Relaxed surfaces of Cs3AsF7 (P4/mbm)

Miller indices refer to the conventional cell with roughly a = 8.7 Å, c = 6.4 Å. A slab's termination, or an adsorbate's site, needn't be the most stable one. Unless it was free, the lattice is the bulk crystal's, which may come from another functional.

A (110) slab (4 As, 12 Cs and 28 F atoms), relaxed in r2SCAN+rVV10:
44
Lattice="6.2918 0 0 0 11.7636 0 0 0 28.1436" pbc="T T F"
Cs 0 11.634 8.428
F 0 8.983 8.554
F 3.146 11.558 8.644
Cs 3.146 8.86 8.989
F 1.238 2.855 9.86
F 5.054 2.855 9.86
F 0 4.708 10.93
As 0 2.982 11.063
Cs 3.146 5.268 11.119
As 0 8.781 11.179
Cs 3.146 0.636 11.257
F 0 1.25 11.256
F 1.364 10.198 11.337
F 4.928 10.198 11.337
F 1.446 7.401 11.521
F 4.845 7.401 11.521
F 1.227 3.089 12.307
F 5.064 3.089 12.307
F 0 8.871 13.021
Cs 3.146 8.836 13.402
F 3.146 5.809 13.957
Cs 0 5.887 13.972
Cs 0 0.005 14.172
F 3.146 11.691 14.186
Cs 3.146 2.954 14.742
F 0 2.989 15.123
F 1.227 8.971 15.837
F 5.064 8.971 15.837
F 1.446 1.519 16.623
F 4.845 1.519 16.623
F 1.364 4.317 16.807
F 4.928 4.317 16.807
Cs 3.146 6.517 16.887
F 0 7.131 16.888
As 0 2.899 16.964
Cs 3.146 11.15 17.025
As 0 8.864 17.081
F 0 10.59 17.214
F 1.238 8.736 18.284
F 5.054 8.736 18.284
Cs 3.146 2.979 19.154
F 3.146 5.676 19.5
F 0 3.101 19.59
Cs 0 5.752 19.715

A (110) slab (4 As, 12 Cs and 28 F atoms), relaxed in r2SCAN+rVV10 with the first 19 atoms held:
44
Lattice="6.2918 0 0 0 11.7636 0 0 0 27.5807" pbc="T T F"
F 1.353 1.614 12.182
F 4.939 1.614 12.182
As 0 2.941 12.182
F 1.353 4.268 12.182
F 4.939 4.268 12.182
Cs 3.146 6.592 12.182
F 0 6.933 12.182
As 0 8.823 12.182
F 0 10.712 12.182
Cs 3.146 11.053 12.182
F 1.353 8.823 13.509
F 4.939 8.823 13.509
F 0 2.941 14.072
Cs 3.146 2.941 14.413
Cs 0 0 15.123
F 3.146 0 15.123
Cs 0 5.882 15.123
F 3.146 5.882 15.123
Cs 3.146 8.823 15.833
F 0 8.823 8.023
Cs 3.146 8.823 8.393
F 3.146 5.917 9.335
Cs 0 6.303 9.257
Cs 0 11.343 9.257
F 3.146 11.729 9.335
Cs 3.146 2.941 9.867
F 0 2.941 10.264
F 1.364 8.823 10.845
F 4.928 8.823 10.845
F 0 8.823 16.197
F 1.233 2.941 16.857
F 5.059 2.941 16.857
F 1.336 7.429 17.708
F 4.956 7.429 17.708
F 1.336 10.217 17.708
F 4.956 10.217 17.708
Cs 3.146 0.508 18.046
Cs 3.146 5.374 18.046
As 0 8.823 18.002
F 0 1.209 18.08
As 0 2.941 18.114
F 0 4.673 18.08
F 1.249 2.941 19.311
F 5.042 2.941 19.311

A (100) slab (8 As, 24 Cs and 56 F atoms), relaxed in r2SCAN+rVV10 with the first 40 atoms held:
88
Lattice="8.3181 0 0 0 12.5836 0 0 0 32.0118" pbc="T T F"
F 5.495 0 12.59
F 5.495 6.292 12.59
F 3.221 1.353 12.988
F 3.221 4.939 12.988
F 3.221 7.644 12.988
F 3.221 11.231 12.988
Cs 0 0 13.926
As 4.159 0 13.926
F 0 3.146 13.926
Cs 0 6.292 13.926
As 4.159 6.292 13.926
F 0 9.438 13.926
F 5.097 1.353 14.864
F 5.097 4.939 14.864
F 5.097 7.644 14.864
F 5.097 11.231 14.864
F 2.823 0 15.263
F 2.823 6.292 15.263
Cs 2.582 3.146 15.504
Cs 2.582 9.438 15.504
Cs 6.741 3.146 16.508
Cs 6.741 9.438 16.508
F 6.982 0 16.749
F 6.982 6.292 16.749
F 0.938 1.353 17.147
F 0.938 4.939 17.147
F 0.938 7.644 17.147
F 0.938 11.231 17.147
As 0 0 18.085
Cs 4.159 0 18.085
F 4.159 3.146 18.085
As 0 6.292 18.085
Cs 4.159 6.292 18.085
F 4.159 9.438 18.085
F 7.38 1.353 19.023
F 7.38 4.939 19.023
F 7.38 7.644 19.023
F 7.38 11.231 19.023
F 1.336 0 19.422
F 1.336 6.292 19.422
F 5.7 6.29 7.814
Cs 6.326 3.636 8.13
Cs 6.318 8.946 8.132
F 6.885 0.001 8.294
F 0.681 1.234 8.718
F 0.681 11.352 8.717
F 1.233 4.972 8.954
F 1.238 7.606 8.953
As 8.103 0.001 9.535
As 0.032 6.291 9.588
Cs 3.919 6.28 9.913
Cs 4.031 0.004 9.965
F 4.262 2.917 9.959
F 4.262 9.679 9.96
F 7.216 1.23 10.398
F 7.217 11.354 10.397
F 7.429 4.77 10.63
F 7.431 7.814 10.63
F 0.978 0.001 10.829
F 1.071 6.291 11.067
Cs 1.577 3.188 11.256
Cs 1.581 9.394 11.253
Cs 5.8 3.193 12.371
Cs 5.8 9.391 12.37
Cs 1.642 3.099 19.643
Cs 1.641 9.484 19.641
Cs 5.742 3.102 20.761
Cs 5.735 9.48 20.755
F 5.232 12.579 20.945
F 5.138 6.291 21.184
F 3.276 1.522 21.382
F 3.268 11.063 21.381
F 3.056 5.065 21.616
F 3.061 7.525 21.617
Cs 8.191 6.295 22.048
F 0.104 3.389 22.052
F 0.105 9.208 22.053
Cs 8.079 12.562 22.099
As 4.192 -0.001 22.423
As 3.945 6.292 22.478
F 5.401 1.31 23.058
F 5.39 11.26 23.059
F 4.84 5.058 23.295
F 4.844 7.524 23.296
F 2.727 6.295 23.72
Cs 2.157 2.652 23.878
Cs 2.172 9.926 23.883
F 1.543 12.58 24.196

A (101) slab (6 As, 18 Cs and 42 F atoms), relaxed in r2SCAN+rVV10 with the first 28 atoms held:
66
Lattice="8.3181 0 0 0 10.4297 0 0 0 30.828" pbc="T T F"
F 5.097 7.523 12.515
F 6.982 9.843 12.457
Cs 5.736 4.435 12.602
Cs 1.577 3.634 13.208
F 0.938 0.546 13.295
F 2.823 8.657 13.353
F 3.221 6.027 13.647
F 4.159 2.376 14.159
Cs 0 7.591 14.159
As 4.159 7.591 14.159
F 5.097 9.155 14.672
F 7.38 4.206 15.024
F 5.495 6.525 14.966
Cs 6.741 1.118 15.111
Cs 2.582 0.317 15.717
F 3.221 7.659 15.804
F 1.336 5.34 15.862
F 0.938 2.71 16.156
As 0 4.274 16.668
Cs 4.159 4.274 16.668
F 0 9.489 16.668
F 7.38 5.838 17.181
F 5.097 0.889 17.533
F 6.982 3.208 17.475
Cs 5.736 8.231 17.62
Cs 1.577 7.43 18.226
F 0.938 4.342 18.313
F 2.823 2.023 18.371
Cs 1.726 9.814 8.189
F 2.563 4.431 8.651
F 0.48 7.325 8.698
F 3.247 1.868 9.016
As 4.17 3.511 9.102
Cs 8.053 4.46 9.202
F 3.834 9.035 9.642
F 5.045 5.271 9.739
Cs 6.36 7.83 9.896
F 5.649 2.646 10.1
F 7.49 0.3 10.246
Cs 2.52 6.729 10.629
F 3.453 3.597 10.774
F 1.216 1.344 11.011
F 0.847 9.348 11.433
Cs 4.179 0.563 11.61
As 8.31 0.379 11.766
F 8.288 5.641 11.88
F 7.444 1.813 12.235
F 3.285 10.052 18.593
F 4.129 6.224 18.947
As 4.151 1.057 19.062
Cs 0.021 0.872 19.217
F 5.006 2.517 19.395
F 5.375 0.091 19.817
F 7.612 8.268 20.054
Cs 6.679 5.137 20.199
F 3.331 1.135 20.581
F 1.49 9.219 20.727
Cs 2.201 4.035 20.932
F 0.885 6.594 21.089
F 7.993 2.829 21.185
Cs 3.894 7.404 21.626
As 0.011 8.355 21.726
F 7.407 9.997 21.811
F 4.64 4.54 22.13
F 6.722 7.434 22.176
Cs 5.885 2.051 22.638

A (301) slab (10 As, 30 Cs and 70 F atoms), relaxed in r2SCAN+rVV10 with the first 46 atoms held:
110
Lattice="8.3181 0 0 0 20.6269 0 0 0 30.6054" pbc="T T F"
F 3.221 6.545 12.444
F 7.38 2.342 13.087
Cs 1.577 4.241 13.225
F 5.097 13.059 13.265
As 0 0.726 13.4
Cs 4.159 0.726 13.4
F 5.495 7.622 13.354
F 0 11.039 13.4
F 2.823 14.457 13.446
F 3.221 9.02 13.535
Cs 6.741 17.838 13.574
F 0.938 19.737 13.713
F 5.097 15.534 14.355
F 7.38 5.624 14.533
Cs 2.582 17.433 14.494
F 6.982 0.187 14.622
F 4.159 3.605 14.668
F 1.336 7.022 14.714
Cs 0 13.918 14.668
As 4.159 13.918 14.668
F 0.938 1.585 14.804
Cs 5.736 10.403 14.843
F 3.221 12.302 14.981
F 7.38 8.099 15.624
Cs 1.577 9.998 15.762
F 5.097 18.816 15.802
As 0 6.483 15.937
Cs 4.159 6.483 15.937
F 5.495 13.379 15.891
F 0 16.797 15.937
F 2.823 20.214 15.983
Cs 6.741 2.969 16.112
F 3.221 14.778 16.072
F 0.938 4.867 16.25
F 5.097 0.665 16.893
Cs 2.582 2.563 17.031
F 7.38 11.381 17.07
F 6.982 5.945 17.16
F 4.159 9.362 17.206
Cs 0 19.676 17.206
As 4.159 19.676 17.206
F 0.938 7.343 17.341
F 1.336 12.78 17.252
Cs 5.736 16.161 17.38
F 3.221 18.06 17.519
F 7.38 13.857 18.161
F 5.029 1.722 8.223
F 2.933 3.071 8.336
F 8.174 20.502 9.086
F 5.062 3.959 9.254
As 4.122 2.522 9.46
F 7.565 14.819 9.493
Cs 2.064 6.809 9.582
F 3.216 1.047 9.728
Cs 8.308 2.591 9.673
F 1.319 16.193 9.66
Cs 5.767 19.562 9.664
F 4.655 12.795 10.201
F 1.233 9.376 10.261
F 7.484 17.053 10.521
Cs 1.667 19.234 10.626
F 5.292 1.947 10.65
Cs 7.12 11.643 10.729
F 3.237 3.279 10.762
As 0.116 15.592 10.755
F 0.194 5.177 10.949
F 5.447 7.213 10.9
Cs 4.286 15.247 10.969
F 1.056 14.168 11.05
Cs 2.68 11.41 11.721
F 7.248 15.052 11.922
F 5.477 9.724 12.02
F 7.328 20.474 12.043
As 4.286 8.186 12.067
F 0.949 16.417 12.067
F 4.243 18.595 12.1
F 1.353 1.244 12.153
Cs 5.768 4.737 12.288
Cs 8.255 8.204 12.402
Cs 4.091 12.203 18.232
Cs 1.552 15.663 18.299
F 8.291 1.676 18.357
F 5.166 3.901 18.427
F 5.511 19.119 18.439
F 3.06 5.228 18.484
As 0.12 12.2 18.534
Cs 6.656 8.915 18.639
F 1.303 10.646 18.606
F 3.197 20.444 18.656
F 4.99 6.5 19.412
Cs 2.83 8.446 19.543
Cs 0.091 4.658 19.557
F 1.291 13.199 19.718
F 4.348 15.323 19.714
Cs 5.726 1.454 19.896
F 2.971 3.175 19.944
As 4.121 4.844 19.879
F 7.335 17.086 19.86
F 1.022 18.498 19.983
F 5.717 11.132 20.203
Cs 4.063 17.802 20.723
F 2.77 5.791 20.823
Cs 1.302 1.072 20.877
F 7.201 19.323 20.874
Cs 6.359 13.687 21.01
As 8.173 17.903 21.16
F 7.599 2.726 21.35
F 0.845 16.498 21.389
F 6.99 17.308 22.275
F 0.721 18.736 22.404

A (111) slab (6 As, 18 Cs and 42 F atoms), relaxed in r2SCAN+rVV10 with the first 27 atoms held:
66
Lattice="10.4297 0 0 3.7956 9.7145 0 0 0 29.0146" pbc="T T F"
F 3.249 5.78 12.231
Cs 2.677 2.688 12.487
Cs 6.634 4.53 12.487
Cs 10.591 6.373 12.487
Cs 13.747 9.388 12.487
F 10.019 3.281 12.742
F 5.568 7.364 13.255
F 2.906 0.03 13.711
F 8.198 7.553 13.711
Cs 5.994 0.532 14.116
F 11.017 1.674 14.635
F 8.387 2.166 14.59
F 4.736 3.234 14.635
As 9.951 3.234 14.635
F 8.886 4.795 14.635
As 6.634 8.092 14.635
F 11.849 8.092 14.635
F 11.515 4.303 14.68
Cs 3.478 5.937 15.154
F 6.566 6.439 15.559
F 5.07 8.63 15.559
F 7.7 8.819 16.015
F 9.883 3.188 16.528
Cs 9.311 0.096 16.783
Cs 2.839 1.938 16.783
Cs 6.795 3.781 16.783
Cs 9.951 6.796 16.783
F 6.893 8.269 8.099
F 11.441 4.252 8.229
Cs 6.578 5.476 8.346
Cs 4.178 8.991 8.346
F 3.685 6.078 8.391
Cs 3.178 2.472 8.54
Cs 10.572 6.918 8.54
F 8.207 0.412 9.302
F 6.688 2.637 9.302
Cs 9.631 3.016 9.862
As 6.479 0.863 10.043
F 4.559 4.347 10.331
As 3.263 5.789 10.286
F 12.821 7.522 10.331
F 1.403 1.04 10.365
F 8.592 5.786 10.365
F 4.739 6.798 10.508
Cs 7.267 8.524 10.876
F 4.972 1.481 11.166
F 10.302 8.949 11.166
F 7.444 1.522 11.401
F 6.189 0.665 17.221
F 12.283 4.827 17.635
F 4.254 4.989 18.078
F 2.878 7.004 18.078
F 0.966 0.792 18.468
F 8.202 5.469 18.468
Cs 6.101 7.728 18.618
F 5.176 2.075 18.932
F 10.929 8.924 18.932
F 8.506 9.37 18.898
As 6.141 0.633 18.997
F 7.592 1.624 18.978
As 2.816 5.484 18.961
Cs 10.043 3.297 19.501
F 2.748 3.943 19.732
F 11.785 5.982 19.732
F 3.798 6.155 20.2
F 6.123 0.62 20.7
